Relaxed structures from a DFT study of RuOF3 adsorbed on Ru(0001)

They can include metastable forms and reference structures, such as a clean host or a free molecule. Learned potentials proposed many of the starting structures, and made any amorphous part.

A slab (F3ORu65), relaxed in rev-vdW-DF2 with the first 32 atoms held:
69
Lattice="10.8425 0 0 -5.4212 9.3898 0 0 0 22.5" pbc="T T F"
Ru 0 1.565 6
Ru 2.711 1.565 6
Ru 5.421 1.565 6
Ru 8.132 1.565 6
Ru -1.355 3.912 6
Ru 1.355 3.912 6
Ru 4.066 3.912 6
Ru 6.777 3.912 6
Ru -2.711 6.26 6
Ru 0 6.26 6
Ru 2.711 6.26 6
Ru 5.421 6.26 6
Ru -4.066 8.607 6
Ru -1.355 8.607 6
Ru 1.355 8.607 6
Ru 4.066 8.607 6
Ru 1.355 0.783 8.138
Ru 4.066 0.783 8.138
Ru 6.777 0.783 8.138
Ru 9.487 0.783 8.138
Ru 0 3.13 8.138
Ru 2.711 3.13 8.138
Ru 5.421 3.13 8.138
Ru 8.132 3.13 8.138
Ru -1.355 5.477 8.138
Ru 1.355 5.477 8.138
Ru 4.066 5.477 8.138
Ru 6.777 5.477 8.138
Ru -2.711 7.825 8.138
Ru 0 7.825 8.138
Ru 2.711 7.825 8.138
Ru 5.421 7.825 8.138
Ru 8.136 1.538 10.227
Ru 6.765 3.927 10.249
Ru -0.003 1.568 10.298
Ru 2.712 1.568 10.261
Ru 5.429 1.559 10.269
Ru -1.351 3.923 10.272
Ru 1.357 3.915 10.281
Ru 4.067 3.908 10.27
Ru -2.7 6.252 10.296
Ru 0 6.254 10.274
Ru 2.725 6.258 10.275
Ru 5.432 6.264 10.288
Ru -4.062 8.607 10.282
Ru -1.354 8.6 10.261
Ru 1.358 8.607 10.278
Ru 4.082 8.607 10.274
Ru 1.373 0.772 12.33
Ru 4.051 0.78 12.321
Ru 6.77 0.771 12.325
Ru 2.73 3.136 12.321
Ru 5.398 3.114 12.312
Ru 8.046 3.058 12.287
Ru 1.424 5.522 12.323
Ru 4.065 5.475 12.328
Ru 0.006 7.831 12.315
Ru 2.711 7.811 12.323
Ru -2.705 7.854 12.327
Ru 5.411 7.862 12.335
Ru 9.488 0.795 12.417
Ru 0.077 3.116 12.398
Ru 6.789 5.441 12.374
Ru -1.328 5.584 12.426
O 8.517 1.991 13.921
Ru -1.687 3.859 14.319
F 7.345 4.824 14.426
F 0.135 3.057 14.527
F -1.003 5.751 14.565

A slab (F3ORu65), relaxed in rev-vdW-DF2 with the first 32 atoms held:
69
Lattice="10.8425 0 0 -5.4212 9.3898 0 0 0 22.5" pbc="T T F"
Ru 0 1.565 6
Ru 2.711 1.565 6
Ru 5.421 1.565 6
Ru 8.132 1.565 6
Ru -1.355 3.912 6
Ru 1.355 3.912 6
Ru 4.066 3.912 6
Ru 6.777 3.912 6
Ru -2.711 6.26 6
Ru 0 6.26 6
Ru 2.711 6.26 6
Ru 5.421 6.26 6
Ru -4.066 8.607 6
Ru -1.355 8.607 6
Ru 1.355 8.607 6
Ru 4.066 8.607 6
Ru 1.355 0.783 8.138
Ru 4.066 0.783 8.138
Ru 6.777 0.783 8.138
Ru 9.487 0.783 8.138
Ru 0 3.13 8.138
Ru 2.711 3.13 8.138
Ru 5.421 3.13 8.138
Ru 8.132 3.13 8.138
Ru -1.355 5.477 8.138
Ru 1.355 5.477 8.138
Ru 4.066 5.477 8.138
Ru 6.777 5.477 8.138
Ru -2.711 7.825 8.138
Ru 0 7.825 8.138
Ru 2.711 7.825 8.138
Ru 5.421 7.825 8.138
Ru -2.704 6.228 10.227
Ru 0.013 1.558 10.275
Ru 2.711 1.559 10.295
Ru 5.424 1.572 10.29
Ru 8.132 1.561 10.276
Ru -1.346 3.913 10.28
Ru 1.366 3.906 10.262
Ru 4.075 3.913 10.283
Ru 6.769 3.911 10.272
Ru 0.003 6.254 10.271
Ru 2.722 6.263 10.261
Ru 5.436 6.261 10.298
Ru -4.06 8.62 10.271
Ru -1.333 8.621 10.251
Ru 1.366 8.602 10.271
Ru 4.076 8.61 10.278
Ru 6.779 0.778 12.327
Ru 9.425 0.824 12.325
Ru 0 3.135 12.314
Ru 8.139 3.119 12.322
Ru 2.709 3.16 12.329
Ru 5.44 3.168 12.337
Ru -1.356 5.467 12.326
Ru 1.375 5.477 12.322
Ru 4.049 5.466 12.332
Ru -2.626 7.758 12.279
Ru 0.028 7.818 12.312
Ru 2.698 7.827 12.32
Ru 4.061 0.748 12.373
Ru 1.336 0.89 12.431
Ru 6.778 5.491 12.417
Ru 5.347 7.805 12.401
O -3.078 6.681 13.914
Ru -3.716 8.55 14.32
F 3.516 0.12 14.425
F 5.299 7.762 14.53
F 1.014 1.05 14.57

A slab (F3ORu65, net moment 0.7 μB), relaxed in rev-vdW-DF2 with the first 32 atoms held:
69
Lattice="10.8425 0 0 -5.4212 9.3898 0 0 0 22.5" pbc="T T F"
Ru 0 1.565 6
Ru 2.711 1.565 6
Ru 5.421 1.565 6
Ru 8.132 1.565 6
Ru -1.355 3.912 6
Ru 1.355 3.912 6
Ru 4.066 3.912 6
Ru 6.777 3.912 6
Ru -2.711 6.26 6
Ru 0 6.26 6
Ru 2.711 6.26 6
Ru 5.421 6.26 6
Ru -4.066 8.607 6
Ru -1.355 8.607 6
Ru 1.355 8.607 6
Ru 4.066 8.607 6
Ru 1.355 0.783 8.138
Ru 4.066 0.783 8.138
Ru 6.777 0.783 8.138
Ru 9.487 0.783 8.138
Ru 0 3.13 8.138
Ru 2.711 3.13 8.138
Ru 5.421 3.13 8.138
Ru 8.132 3.13 8.138
Ru -1.355 5.477 8.138
Ru 1.355 5.477 8.138
Ru 4.066 5.477 8.138
Ru 6.777 5.477 8.138
Ru -2.711 7.825 8.138
Ru 0 7.825 8.138
Ru 2.711 7.825 8.138
Ru 5.421 7.825 8.138
Ru 4.084 8.614 10.245
Ru 0.006 1.566 10.277
Ru 2.722 1.564 10.28
Ru 5.434 1.558 10.28
Ru 8.132 1.563 10.276
Ru -1.352 3.908 10.276
Ru 1.358 3.901 10.273
Ru 4.074 3.91 10.271
Ru 6.78 3.908 10.267
Ru -2.703 6.256 10.265
Ru 0.009 6.252 10.278
Ru 2.716 6.252 10.263
Ru 5.422 6.256 10.27
Ru -4.06 8.598 10.275
Ru -1.348 8.604 10.259
Ru 1.361 8.613 10.263
Ru 1.359 0.775 12.327
Ru 4.033 0.801 12.328
Ru 9.519 0.793 12.321
Ru -0.006 3.112 12.328
Ru 2.72 3.112 12.322
Ru 5.415 3.14 12.328
Ru 8.135 3.146 12.325
Ru -1.386 5.446 12.327
Ru 4.096 5.479 12.323
Ru 6.772 5.473 12.331
Ru -2.74 7.828 12.321
Ru 2.752 7.811 12.328
Ru 5.406 7.823 12.324
Ru 6.792 0.826 12.38
Ru 1.365 5.449 12.359
Ru -0.068 7.806 12.393
O -0.196 7.821 14.305
F 7.027 0.462 14.476
F 1.604 5.796 14.463
Ru 1.635 7.825 14.52
F 3.077 7.809 15.721

A slab (F3ORu65, net moment 0.7 μB), relaxed in rev-vdW-DF2 with the first 32 atoms held:
69
Lattice="10.8425 0 0 -5.4212 9.3898 0 0 0 22.5" pbc="T T F"
Ru 0 1.565 6
Ru 2.711 1.565 6
Ru 5.421 1.565 6
Ru 8.132 1.565 6
Ru -1.355 3.912 6
Ru 1.355 3.912 6
Ru 4.066 3.912 6
Ru 6.777 3.912 6
Ru -2.711 6.26 6
Ru 0 6.26 6
Ru 2.711 6.26 6
Ru 5.421 6.26 6
Ru -4.066 8.607 6
Ru -1.355 8.607 6
Ru 1.355 8.607 6
Ru 4.066 8.607 6
Ru 1.355 0.783 8.138
Ru 4.066 0.783 8.138
Ru 6.777 0.783 8.138
Ru 9.487 0.783 8.138
Ru 0 3.13 8.138
Ru 2.711 3.13 8.138
Ru 5.421 3.13 8.138
Ru 8.132 3.13 8.138
Ru -1.355 5.477 8.138
Ru 1.355 5.477 8.138
Ru 4.066 5.477 8.138
Ru 6.777 5.477 8.138
Ru -2.711 7.825 8.138
Ru 0 7.825 8.138
Ru 2.711 7.825 8.138
Ru 5.421 7.825 8.138
Ru 2.718 6.249 10.247
Ru 0.011 1.566 10.274
Ru 2.716 1.559 10.276
Ru 5.431 1.564 10.255
Ru 8.136 1.558 10.282
Ru -1.349 3.915 10.276
Ru 1.359 3.908 10.275
Ru 4.08 3.916 10.281
Ru 6.787 3.911 10.262
Ru -2.701 6.261 10.263
Ru 0.008 6.261 10.276
Ru 5.428 6.263 10.264
Ru -4.058 8.604 10.272
Ru -1.34 8.605 10.277
Ru 1.369 8.6 10.275
Ru 4.062 8.604 10.287
Ru 1.376 0.782 12.321
Ru 4.03 0.806 12.325
Ru 0.015 3.146 12.325
Ru 2.717 3.137 12.323
Ru 5.407 3.147 12.316
Ru 8.147 3.184 12.327
Ru 1.355 5.431 12.318
Ru -1.363 5.476 12.323
Ru 4.059 5.479 12.31
Ru 6.788 5.494 12.325
Ru -2.719 7.822 12.325
Ru 5.466 7.813 12.319
Ru 9.516 0.8 12.36
Ru 6.759 0.897 12.41
Ru -0.027 7.806 12.366
Ru 2.771 7.768 12.404
O 6.543 1.247 14.31
F 9.213 0.592 14.476
F 0.293 7.98 14.474
Ru 2.019 9.019 14.466
F 3.049 7.265 14.551

A slab (F3ORu65), relaxed in rev-vdW-DF2 with the first 32 atoms held:
69
Lattice="10.8425 0 0 -5.4212 9.3898 0 0 0 22.5" pbc="T T F"
Ru 0 1.565 6
Ru 2.711 1.565 6
Ru 5.421 1.565 6
Ru 8.132 1.565 6
Ru -1.355 3.912 6
Ru 1.355 3.912 6
Ru 4.066 3.912 6
Ru 6.777 3.912 6
Ru -2.711 6.26 6
Ru 0 6.26 6
Ru 2.711 6.26 6
Ru 5.421 6.26 6
Ru -4.066 8.607 6
Ru -1.355 8.607 6
Ru 1.355 8.607 6
Ru 4.066 8.607 6
Ru 1.355 0.783 8.138
Ru 4.066 0.783 8.138
Ru 6.777 0.783 8.138
Ru 9.487 0.783 8.138
Ru 0 3.13 8.138
Ru 2.711 3.13 8.138
Ru 5.421 3.13 8.138
Ru 8.132 3.13 8.138
Ru -1.355 5.477 8.138
Ru 1.355 5.477 8.138
Ru 4.066 5.477 8.138
Ru 6.777 5.477 8.138
Ru -2.711 7.825 8.138
Ru 0 7.825 8.138
Ru 2.711 7.825 8.138
Ru 5.421 7.825 8.138
Ru 6.785 3.915 10.245
Ru -1.353 8.599 10.245
Ru 0.005 1.56 10.277
Ru 2.713 1.568 10.288
Ru 5.428 1.561 10.301
Ru 8.118 1.558 10.273
Ru -1.344 3.909 10.273
Ru 1.363 3.908 10.279
Ru 4.064 3.909 10.288
Ru -2.713 6.261 10.265
Ru 0.009 6.251 10.273
Ru 2.717 6.258 10.277
Ru 5.42 6.258 10.259
Ru -4.065 8.609 10.259
Ru 1.355 8.623 10.273
Ru 4.062 8.61 10.262
Ru 1.314 0.758 12.32
Ru 9.488 0.777 12.327
Ru -0.012 3.126 12.326
Ru 8.185 3.156 12.319
Ru -1.362 5.481 12.316
Ru 1.352 5.49 12.326
Ru 4.067 5.525 12.32
Ru 6.791 5.49 12.303
Ru -2.714 7.806 12.303
Ru 0.004 7.766 12.319
Ru 2.716 7.827 12.327
Ru 5.408 7.833 12.325
Ru 3.958 0.693 12.362
Ru 2.707 3.132 12.397
Ru 5.445 3.268 12.362
Ru 6.808 0.764 12.5
O 6.595 0.885 14.392
Ru 4.974 1.823 14.394
F 3.886 0.161 14.464
F 3.154 2.875 14.489
F 5.87 3.595 14.464
